Relaxed crystal structures

Ca2CdO3 (C2/m), relaxed in r2SCAN+rVV10:
{"group": "C2/m", "cell": {"a": 5.824, "b": 10.087, "c": 5.781, "beta": 109.62}, "sites": [["Cd", "4g", 0, 0.1663, 0], ["Ca", "2b", 0, 0.5, 0], ["Ca", "2c", 0, 0, 0.5], ["Ca", "4h", 0, 0.6685, 0.5], ["O", "4i", 0.2528, 0, 0.2532], ["O", "8j", 0.2499, 0.3342, 0.2527]]}

RbCdBO3 (P213), relaxed in r2SCAN+rVV10:
{"group": "P2_13", "cell": {"a": 7.325}, "sites": [["Rb", "4a", 0.1225, 0.1225, 0.1225], ["Cd", "4a", 0.8464, 0.8464, 0.8464], ["B", "4a", 0.4206, 0.4206, 0.4206], ["O", "12b", 0.4373, 0.2777, 0.543]]}

Na3Cd2TaO6 (C2/m), relaxed in r2SCAN+rVV10:
{"group": "C2/m", "cell": {"a": 5.655, "b": 9.743, "c": 5.711, "beta": 109.81}, "sites": [["Cd", "4g", 0, 0.1666, 0], ["Ta", "2b", 0, 0.5, 0], ["Na", "2c", 0, 0, 0.5], ["Na", "4h", 0, 0.6709, 0.5], ["O", "4i", 0.2802, 0, 0.2124], ["O", "8j", 0.2188, 0.3534, 0.219]]}

Ca3Cd2O5 (R-3m), relaxed in r2SCAN+rVV10:
{"group": "R-3m", "cell": {"a": 3.373, "c": 40.423}, "sites": [["Ca", "3a", 0, 0, 0], ["Ca", "6c", 0, 0, 0.2009], ["Cd", "6c", 0, 0, 0.3996], ["O", "6c", 0, 0, 0.0997], ["O", "6c", 0, 0, 0.3005], ["O", "3b", 0, 0, 0.5]]}

Ca5Cd3O8 (R-3m), relaxed in r2SCAN+rVV10:
{"group": "R-3m", "cell": {"a": 6.728, "c": 16.277}, "sites": [["Cd", "9e", 0.5, 0, 0], ["Ca", "3a", 0, 0, 0], ["Ca", "3b", 0, 0, 0.5], ["Ca", "9d", 0.5, 0, 0.5], ["O", "6c", 0, 0, 0.2498], ["O", "18h", 0.5012, 0.4988, 0.2489]]}

Ca3Cd2O5 (C2/m), relaxed in r2SCAN+rVV10:
{"group": "C2/m", "cell": {"a": 5.83, "b": 16.825, "c": 5.75, "beta": 109.76}, "sites": [["Cd", "4g", 0, 0.2002, 0], ["Cd", "4g", 0, 0.4, 0], ["Ca", "2a", 0, 0, 0], ["Ca", "2d", 0, 0.5, 0.5], ["Ca", "4h", 0, 0.101, 0.5], ["Ca", "4h", 0, 0.3005, 0.5], ["O", "4i", 0.7532, 0, 0.2533], ["O", "8j", 0.2501, 0.0996, 0.2534], ["O", "8j", 0.2502, 0.2999, 0.2515]]}

Ca5MgCd4O10 (C2/m), relaxed in r2SCAN+rVV10:
{"group": "C2/m", "cell": {"a": 5.784, "b": 16.698, "c": 5.665, "beta": 109.99}, "sites": [["Cd", "4g", 0, 0.1983, 0], ["Cd", "4g", 0, 0.4014, 0], ["Mg", "2a", 0, 0, 0], ["Ca", "2d", 0, 0.5, 0.5], ["Ca", "4h", 0, 0.0993, 0.5], ["Ca", "4h", 0, 0.3015, 0.5], ["O", "4i", 0.765, 0, 0.2396], ["O", "8j", 0.2406, 0.0944, 0.2427], ["O", "8j", 0.2492, 0.2992, 0.2539]]}

Ca5Cd3O8 (R-3m), relaxed in r2SCAN+rVV10:
{"group": "R-3m", "cell": {"a": 3.373, "c": 64.768}, "sites": [["Cd", "3a", 0, 0, 0], ["Cd", "6c", 0, 0, 0.1253], ["Ca", "6c", 0, 0, 0.2493], ["Ca", "6c", 0, 0, 0.3747], ["Ca", "3b", 0, 0, 0.5], ["O", "6c", 0, 0, 0.0627], ["O", "6c", 0, 0, 0.1872], ["O", "6c", 0, 0, 0.3125], ["O", "6c", 0, 0, 0.4378]]}

Ca3Cd2O5 (C2/m), relaxed in r2SCAN+rVV10:
{"group": "C2/m", "cell": {"a": 10.589, "b": 4.749, "c": 7.501, "beta": 135.22}, "sites": [["Ca", "2a", 0, 0, 0], ["Ca", "4i", 0.7999, 0, 0.2034], ["Cd", "4i", 0.6005, 0, 0.4018], ["O", "2b", 0, 0.5, 0], ["O", "4i", 0.2988, 0, 0.1971], ["O", "4i", 0.1, 0, 0.3996]]}

Ca3Cd2O5 (Immm), relaxed in r2SCAN+rVV10:
{"group": "Immm", "cell": {"a": 3.368, "b": 16.597, "c": 4.754}, "sites": [["Ca", "2a", 0, 0, 0], ["Ca", "4g", 0, 0.3972, 0], ["Cd", "4g", 0, 0.2001, 0], ["O", "2c", 0.5, 0.5, 0], ["O", "4h", 0, 0.2016, 0.5], ["O", "4h", 0, 0.4005, 0.5]]}
